Relaxed structures from a DFT study of B on Si's site at the perfect 60° dislocation in Si (Fd-3m)

They can include metastable forms and reference structures, such as a clean host or a free molecule. Learned potentials proposed many of the starting structures, and made any amorphous part.

The defect in the dipole's cell (BSi575, charge +1), relaxed in r2SCAN:
576
Lattice="18.2425 -18.9558 -1.0481 21.6862 18.9558 0.6063 0 0 15.3992" pbc="T T T"
Si 23.828 -0.398 -0.178
Si 25.965 0.447 -0.179
Si 17.628 -2.761 -0.066
Si 19.811 -16.202 0.005
Si 22.099 -15.403 0.018
Si 20.051 -6.72 0.047
Si 22.264 -5.922 0.046
Si 15.475 -3.598 0.001
Si 22.113 -3.555 -0.036
Si 24.323 -2.732 -0.016
Si 15.458 -15.436 0.055
Si 15.627 -13.085 0.131
Si 22.27 -13.033 0.068
Si 17.834 -12.253 0.083
Si 24.545 -12.269 0.109
Si 17.888 -9.892 0.103
Si 24.594 -9.873 0.106
Si 20.1 -9.085 0.078
Si 13.494 -6.841 0.142
Si 26.846 -6.645 0.12
Si 15.638 -5.954 0.081
Si 29.102 -3.301 0.136
Si 11.3 -3.172 0.139
Si 13.525 -9.163 0.17
Si 26.851 -9.072 0.166
Si 29.099 -5.754 0.184
Si 11.324 -9.907 0.341
Si 31.536 -2.631 0.348
Si 10.893 -0.924 0.327
Si 9.13 -6.138 0.479
Si 38.787 -0.425 0.509
Si 32.188 -0.314 0.458
Si 34.471 0.395 0.52
Si 6.916 -6.783 0.606
Si 9.147 -3.854 0.589
Si 34.923 2.73 0.72
Si 4.995 -2.745 0.756
Si 32.991 6.739 0.874
Si 5.434 -0.409 0.966
Si 7.708 0.313 1.036
Si 1.137 0.409 0.97
Si 30.544 3.783 0.951
Si 30.777 6.069 1.007
Si 8.398 2.622 1.131
Si 28.599 9.869 1.14
Si 28.977 1.18 1.169
B 28.661 3.154 1.33
Si 10.844 3.293 1.34
Si 10.842 5.746 1.294
Si 26.458 6.814 1.34
Si 13.089 9.061 1.313
Si 26.402 9.13 1.311
Si 24.307 13.063 1.349
Si 17.682 5.912 1.435
Si 24.312 5.928 1.403
Si 13.097 6.635 1.359
Si 19.896 6.707 1.435
Si 19.841 9.072 1.402
Si 15.346 9.861 1.374
Si 22.053 9.875 1.378
Si 22.1 12.236 1.396
Si 15.391 12.257 1.37
Si 17.666 13.019 1.411
Si 24.463 15.416 1.42
Si 15.63 2.727 1.496
Si 22.326 2.747 1.549
Si 17.843 3.546 1.517
Si 24.485 3.574 1.485
Si 17.83 15.389 1.46
Si 20.116 16.186 1.473
Si 13.979 -0.453 1.671
Si 20.542 -0.411 1.726
Si 16.119 0.39 1.661
Si 22.72 0.404 1.736
Si 27.231 -0.232 1.751
Si 18.742 -15.401 1.94
Si 18.758 -3.565 1.876
Si 25.567 -3.47 1.939
Si 14.378 -2.804 1.919
Si 20.946 -2.759 1.866
Si 16.502 -16.239 1.963
Si 18.924 -13.04 1.999
Si 21.164 -12.236 1.993
Si 21.221 -9.865 2.003
Si 16.793 -9.096 2.031
Si 23.461 -9.073 2.02
Si 16.738 -6.742 2.007
Si 23.43 -6.689 1.982
Si 18.924 -5.926 1.962
Si 25.667 -5.863 2.02
Si 12.364 -3.904 2.044
Si 27.813 -2.561 1.992
Si 14.568 -12.26 2.06
Si 14.608 -9.924 2.091
Si 27.975 -9.92 2.109
Si 30.23 -6.619 2.133
Si 12.436 -6.187 2.118
Si 32.52 -5.88 2.243
Si 10.234 -9.164 2.301
Si 32.636 -3.493 2.28
Si 34.983 -2.763 2.344
Si 31.104 0.738 2.263
Si 10.231 -6.865 2.365
Si 35.487 -0.429 2.434
Si 8.129 -2.948 2.548
Si 37.757 0.378 2.451
Si 5.868 -5.963 2.552
Si 33.923 3.624 2.646
Si 5.943 -3.637 2.651
Si 31.719 2.953 2.743
Si 10.848 -0.893 2.773
Si 34.048 5.947 2.772
Si 2.186 -0.399 2.896
Si 4.474 0.406 2.934
Si 8.569 -0.665 2.957
Si 4.947 2.744 2.992
Si 29.709 6.83 2.967
Si 29.697 9.128 3.039
Si 7.296 3.467 3.058
Si 27.786 3.645 3.097
Si 7.419 5.858 3.091
Si 27.568 5.977 3.222
Si 9.709 6.601 3.196
Si 11.964 9.903 3.219
Si 25.316 9.929 3.228
Si 12.153 2.627 3.321
Si 14.289 5.878 3.306
Si 16.526 6.691 3.346
Si 23.202 6.723 3.321
Si 16.485 9.071 3.309
Si 23.142 9.078 3.297
Si 18.724 9.857 3.326
Si 18.775 12.227 3.334
Si 25.349 12.256 3.263
Si 21.016 13.027 3.33
Si 25.648 2.811 3.401
Si 14.403 3.496 3.384
Si 21.015 5.915 3.367
Si 21.192 15.389 3.388
Si 23.435 16.217 3.371
Si 12.694 0.309 3.499
Si 19.005 2.748 3.466
Si 21.193 3.556 3.451
Si 17.225 -0.42 3.629
Si 19.391 0.4 3.623
Si 23.932 -0.385 3.681
Si 26.099 0.49 3.675
Si 15.488 -3.599 3.846
Si 22.117 -3.549 3.81
Si 17.638 -2.764 3.79
Si 24.335 -2.732 3.833
Si 19.81 -16.199 3.856
Si 15.438 -15.435 3.889
Si 22.095 -15.395 3.867
Si 22.268 -13.028 3.917
Si 17.832 -12.254 3.93
Si 17.886 -9.891 3.95
Si 20.1 -9.084 3.925
Si 20.053 -6.717 3.892
Si 15.642 -5.954 3.936
Si 22.268 -5.918 3.893
Si 11.222 -2.994 3.852
Si 15.62 -13.08 3.968
Si 24.543 -12.265 3.955
Si 24.593 -9.871 3.953
Si 13.541 -9.182 4.049
Si 26.85 -9.072 4.013
Si 13.512 -6.871 4.046
Si 26.843 -6.645 3.966
Si 29.093 -5.755 4.027
Si 29.087 -3.303 3.974
Si 11.335 -9.906 4.196
Si 31.505 -2.63 4.184
Si 32.035 -0.286 4.187
Si 9.139 -6.096 4.316
Si 34.381 0.407 4.318
Si 6.925 -6.759 4.448
Si 9.139 -3.798 4.413
Si 38.798 -0.431 4.363
Si 34.89 2.734 4.543
Si 5.018 -2.747 4.622
Si 33.006 6.742 4.731
Si 1.127 0.413 4.815
Si 30.793 3.781 4.758
Si 5.533 -0.421 4.857
Si 30.791 6.077 4.86
Si 7.878 0.292 4.974
Si 8.431 2.629 4.992
Si 28.602 9.889 4.983
Si 10.849 5.75 5.149
Si 26.45 6.819 5.109
Si 26.406 9.137 5.119
Si 28.689 2.967 5.224
Si 10.86 3.3 5.199
Si 24.309 5.937 5.243
Si 13.101 6.637 5.211
Si 13.091 9.062 5.165
Si 15.348 9.86 5.225
Si 22.054 9.874 5.229
Si 22.101 12.237 5.248
Si 15.394 12.253 5.222
Si 24.312 13.061 5.211
Si 15.619 2.727 5.344
Si 24.504 3.586 5.309
Si 17.679 5.909 5.287
Si 19.894 6.704 5.287
Si 19.841 9.071 5.254
Si 17.668 13.015 5.262
Si 17.834 15.382 5.31
Si 24.477 15.417 5.284
Si 20.117 16.182 5.322
Si 22.341 2.754 5.378
Si 17.838 3.54 5.368
Si 13.846 -0.499 5.495
Si 16.015 0.378 5.497
Si 22.724 0.409 5.549
Si 20.557 -0.41 5.557
Si 18.764 -3.567 5.728
Si 20.951 -2.758 5.714
Si 27.246 -0.323 5.67
Si 16.485 -16.235 5.803
Si 18.732 -15.405 5.787
Si 18.917 -13.043 5.848
Si 21.159 -12.242 5.844
Si 23.419 -6.703 5.833
Si 18.933 -5.927 5.813
Si 12.291 -3.736 5.807
Si 25.546 -3.506 5.793
Si 14.38 -2.807 5.757
Si 14.585 -12.276 5.917
Si 21.215 -9.872 5.853
Si 16.8 -9.095 5.882
Si 23.455 -9.084 5.87
Si 16.748 -6.739 5.857
Si 12.388 -6.061 5.934
Si 25.654 -5.889 5.872
Si 27.793 -2.638 5.855
Si 14.626 -9.949 5.952
Si 27.975 -9.914 5.958
Si 30.23 -6.61 5.98
Si 10.239 -9.145 6.143
Si 32.519 -5.868 6.086
Si 32.637 -3.476 6.117
Si 10.222 -6.843 6.205
Si 34.983 -2.756 6.185
Si 35.448 -0.417 6.24
Si 31.359 0.648 6.219
Si 37.737 0.382 6.281
Si 5.886 -5.96 6.408
Si 8.19 -2.949 6.421
Si 29.084 0.898 6.38
Si 5.987 -3.629 6.515
Si 33.976 3.623 6.52
Si 31.789 2.931 6.636
Si 34.063 5.947 6.628
Si 2.165 -0.396 6.729
Si 4.434 0.417 6.745
Si 4.944 2.749 6.834
Si 29.707 6.845 6.813
Si 8.769 -0.723 6.914
Si 7.294 3.482 6.898
Si 7.417 5.869 6.936
Si 29.701 9.144 6.879
Si 9.708 6.608 7.044
Si 27.593 3.87 7.082
Si 27.505 6.153 7.055
Si 23.15 9.079 7.146
Si 11.965 9.909 7.068
Si 25.338 9.894 7.078
Si 25.37 12.235 7.113
Si 12.157 2.597 7.18
Si 14.401 3.486 7.239
Si 14.287 5.871 7.159
Si 21.024 5.912 7.217
Si 16.523 6.686 7.198
Si 23.211 6.725 7.171
Si 16.484 9.067 7.16
Si 18.723 9.855 7.177
Si 18.773 12.224 7.186
Si 21.012 13.024 7.181
Si 21.184 15.386 7.238
Si 23.422 16.22 7.216
Si 19.017 2.749 7.31
Si 25.572 2.787 7.259
Si 21.21 3.552 7.296
Si 17.225 -0.415 7.444
Si 12.756 0.283 7.423
Si 23.826 -0.404 7.517
Si 19.405 0.4 7.453
Si 25.967 0.436 7.503
Si 17.631 -2.758 7.633
Si 19.804 -16.202 7.706
Si 22.094 -15.403 7.719
Si 20.05 -6.722 7.746
Si 22.262 -5.926 7.745
Si 15.478 -3.594 7.7
Si 22.109 -3.559 7.662
Si 24.32 -2.74 7.682
Si 15.46 -15.435 7.756
Si 15.626 -13.084 7.831
Si 22.267 -13.034 7.768
Si 17.834 -12.253 7.783
Si 24.544 -12.27 7.808
Si 17.887 -9.892 7.802
Si 24.593 -9.875 7.805
Si 20.099 -9.086 7.777
Si 13.5 -6.831 7.841
Si 26.844 -6.649 7.819
Si 15.643 -5.948 7.78
Si 29.096 -3.306 7.836
Si 11.3 -3.173 7.839
Si 13.538 -9.15 7.87
Si 26.85 -9.074 7.864
Si 29.098 -5.759 7.883
Si 11.339 -9.882 8.041
Si 31.537 -2.637 8.046
Si 10.893 -0.925 8.027
Si 32.219 -0.327 8.142
Si 9.13 -6.14 8.179
Si 38.784 -0.424 8.209
Si 34.492 0.393 8.212
Si 6.916 -6.787 8.306
Si 9.147 -3.855 8.289
Si 34.925 2.729 8.42
Si 4.995 -2.746 8.455
Si 30.785 3.839 8.594
Si 33.019 6.768 8.575
Si 5.433 -0.41 8.666
Si 7.708 0.312 8.736
Si 1.135 0.409 8.67
Si 30.804 6.123 8.705
Si 29.044 0.914 8.834
Si 8.398 2.622 8.83
Si 28.601 9.864 8.841
Si 28.629 3.158 9.031
Si 10.844 3.293 9.039
Si 10.842 5.746 8.994
Si 26.448 6.807 9.034
Si 13.089 9.062 9.012
Si 26.403 9.125 9.007
Si 24.311 13.054 9.049
Si 17.686 5.912 9.135
Si 24.303 5.931 9.101
Si 13.097 6.636 9.059
Si 19.9 6.705 9.135
Si 19.844 9.07 9.102
Si 15.346 9.862 9.073
Si 22.056 9.873 9.077
Si 22.101 12.234 9.095
Si 15.391 12.258 9.069
Si 17.666 13.021 9.11
Si 24.464 15.41 9.12
Si 15.637 2.728 9.196
Si 22.326 2.745 9.247
Si 17.853 3.547 9.217
Si 24.48 3.579 9.181
Si 17.83 15.391 9.159
Si 20.115 16.187 9.173
Si 13.979 -0.452 9.371
Si 20.545 -0.412 9.426
Si 16.12 0.39 9.361
Si 22.725 0.402 9.435
Si 27.187 -0.295 9.453
Si 18.734 -15.403 9.643
Si 18.758 -3.566 9.575
Si 25.547 -3.498 9.64
Si 14.379 -2.803 9.619
Si 20.945 -2.76 9.565
Si 16.491 -16.239 9.67
Si 18.92 -13.042 9.7
Si 21.161 -12.239 9.693
Si 21.217 -9.87 9.703
Si 16.793 -9.098 9.732
Si 23.456 -9.081 9.72
Si 16.738 -6.743 9.707
Si 23.421 -6.7 9.682
Si 18.924 -5.928 9.663
Si 25.657 -5.884 9.72
Si 12.365 -3.904 9.744
Si 27.789 -2.608 9.697
Si 14.567 -12.264 9.763
Si 14.608 -9.926 9.793
Si 27.974 -9.921 9.809
Si 30.23 -6.62 9.834
Si 12.437 -6.186 9.818
Si 32.519 -5.881 9.942
Si 10.237 -9.162 10.003
Si 32.636 -3.494 9.981
Si 34.983 -2.762 10.045
Si 31.157 0.705 9.965
Si 10.232 -6.863 10.066
Si 35.485 -0.429 10.139
Si 8.129 -2.949 10.248
Si 37.755 0.378 10.153
Si 5.869 -5.965 10.252
Si 5.943 -3.638 10.351
Si 33.935 3.612 10.362
Si 10.848 -0.892 10.473
Si 31.733 2.929 10.47
Si 34.046 5.941 10.475
Si 2.184 -0.4 10.595
Si 4.472 0.406 10.633
Si 8.569 -0.666 10.657
Si 4.946 2.743 10.691
Si 29.718 6.824 10.682
Si 29.7 9.126 10.741
Si 7.295 3.467 10.757
Si 7.418 5.858 10.79
Si 27.551 6.044 10.95
Si 9.708 6.6 10.895
Si 11.964 9.902 10.919
Si 25.323 9.914 10.936
Si 12.154 2.628 11.019
Si 14.29 5.878 11.005
Si 16.527 6.691 11.046
Si 23.204 6.723 11.026
Si 16.486 9.072 11.008
Si 23.144 9.077 10.998
Si 18.726 9.857 11.025
Si 18.776 12.227 11.033
Si 25.353 12.245 10.965
Si 21.017 13.026 11.029
Si 25.573 2.794 11.13
Si 14.405 3.496 11.083
Si 27.66 3.727 11.088
Si 21.018 5.913 11.069
Si 21.191 15.389 11.088
Si 23.436 16.216 11.069
Si 12.694 0.309 11.199
Si 19.014 2.749 11.169
Si 21.206 3.555 11.161
Si 17.227 -0.42 11.328
Si 19.394 0.4 11.323
Si 23.934 -0.39 11.382
Si 26.104 0.485 11.388
Si 15.489 -3.599 11.546
Si 22.114 -3.553 11.512
Si 17.638 -2.764 11.49
Si 24.331 -2.739 11.536
Si 19.809 -16.2 11.556
Si 15.428 -15.437 11.603
Si 22.094 -15.396 11.566
Si 22.267 -13.029 11.616
Si 17.83 -12.256 11.632
Si 20.098 -9.086 11.626
Si 20.051 -6.719 11.593
Si 15.642 -5.955 11.636
Si 22.266 -5.921 11.593
Si 11.222 -2.993 11.552
Si 15.617 -13.082 11.672
Si 24.542 -12.266 11.655
Si 17.885 -9.893 11.651
Si 24.592 -9.874 11.653
Si 13.541 -9.183 11.749
Si 26.849 -9.075 11.713
Si 13.512 -6.872 11.746
Si 26.84 -6.651 11.668
Si 29.091 -5.763 11.729
Si 29.08 -3.313 11.679
Si 11.335 -9.909 11.898
Si 31.501 -2.641 11.887
Si 32.037 -0.303 11.916
Si 9.139 -6.096 12.017
Si 34.379 0.406 12.027
Si 6.925 -6.759 12.148
Si 9.139 -3.797 12.114
Si 38.795 -0.431 12.066
Si 5.018 -2.746 12.321
Si 34.876 2.732 12.273
Si 33.005 6.739 12.435
Si 1.125 0.413 12.515
Si 30.789 3.769 12.482
Si 5.533 -0.42 12.556
Si 30.793 6.067 12.576
Si 7.878 0.293 12.673
Si 8.431 2.629 12.691
Si 28.603 9.889 12.686
Si 10.849 5.75 12.848
Si 26.407 9.138 12.844
Si 10.86 3.301 12.897
Si 24.308 5.937 12.95
Si 13.101 6.637 12.91
Si 26.451 6.82 12.865
Si 13.091 9.062 12.864
Si 15.348 9.86 12.924
Si 22.055 9.874 12.929
Si 22.102 12.237 12.947
Si 15.394 12.253 12.922
Si 24.313 13.059 12.909
Si 15.62 2.727 13.042
Si 17.68 5.908 12.986
Si 19.895 6.704 12.988
Si 19.841 9.07 12.953
Si 17.668 13.015 12.961
Si 17.834 15.382 13.011
Si 24.477 15.416 12.982
Si 20.117 16.182 13.021
Si 22.343 2.754 13.103
Si 28.699 3.005 13.08
Si 17.839 3.54 13.068
Si 24.503 3.59 13.059
Si 13.846 -0.499 13.194
Si 16.015 0.378 13.196
Si 20.559 -0.411 13.257
Si 22.727 0.408 13.254
Si 18.764 -3.568 13.429
Si 20.95 -2.759 13.416
Si 27.245 -0.314 13.39
Si 16.488 -16.236 13.507
Si 18.734 -15.406 13.488
Si 18.918 -13.044 13.548
Si 21.16 -12.242 13.544
Si 23.419 -6.703 13.533
Si 18.932 -5.929 13.514
Si 12.291 -3.737 13.507
Si 25.547 -3.505 13.495
Si 14.38 -2.808 13.457
Si 14.579 -12.281 13.619
Si 21.215 -9.872 13.553
Si 16.796 -9.098 13.583
Si 23.455 -9.084 13.57
Si 16.746 -6.742 13.558
Si 12.388 -6.062 13.634
Si 25.654 -5.888 13.573
Si 27.793 -2.632 13.557
Si 14.622 -9.954 13.654
Si 27.975 -9.915 13.659
Si 30.23 -6.612 13.682
Si 10.238 -9.146 13.843
Si 32.519 -5.87 13.787
Si 32.637 -3.478 13.822
Si 10.223 -6.844 13.906
Si 34.981 -2.757 13.886
Si 31.338 0.658 13.931
Si 35.441 -0.417 13.952
Si 37.733 0.381 13.985
Si 5.885 -5.957 14.107
Si 8.19 -2.948 14.121
Si 29.07 0.905 14.132
Si 5.987 -3.628 14.214
Si 33.926 3.616 14.244
Si 34.057 5.939 14.332
Si 2.166 -0.395 14.427
Si 4.435 0.417 14.444
Si 31.725 2.942 14.408
Si 4.946 2.749 14.533
Si 29.702 6.845 14.524
Si 8.769 -0.722 14.614
Si 7.296 3.482 14.597
Si 7.417 5.869 14.635
Si 29.701 9.142 14.58
Si 9.708 6.607 14.744
Si 27.522 6.093 14.794
Si 23.148 9.08 14.848
Si 11.965 9.908 14.769
Si 25.333 9.905 14.788
Si 25.367 12.243 14.816
Si 12.156 2.597 14.879
Si 14.4 3.486 14.937
Si 14.286 5.871 14.858
Si 21.024 5.913 14.919
Si 16.522 6.686 14.897
Si 23.211 6.726 14.878
Si 16.483 9.067 14.859
Si 18.722 9.855 14.876
Si 18.773 12.224 14.885
Si 21.012 13.024 14.879
Si 21.184 15.385 14.937
Si 23.421 16.221 14.913
Si 19.009 2.747 15.014
Si 25.635 2.806 14.989
Si 21.2 3.552 15.006
Si 17.224 -0.417 15.143
Si 12.756 0.283 15.122
Si 27.722 3.813 15.064
Si 19.404 0.398 15.152
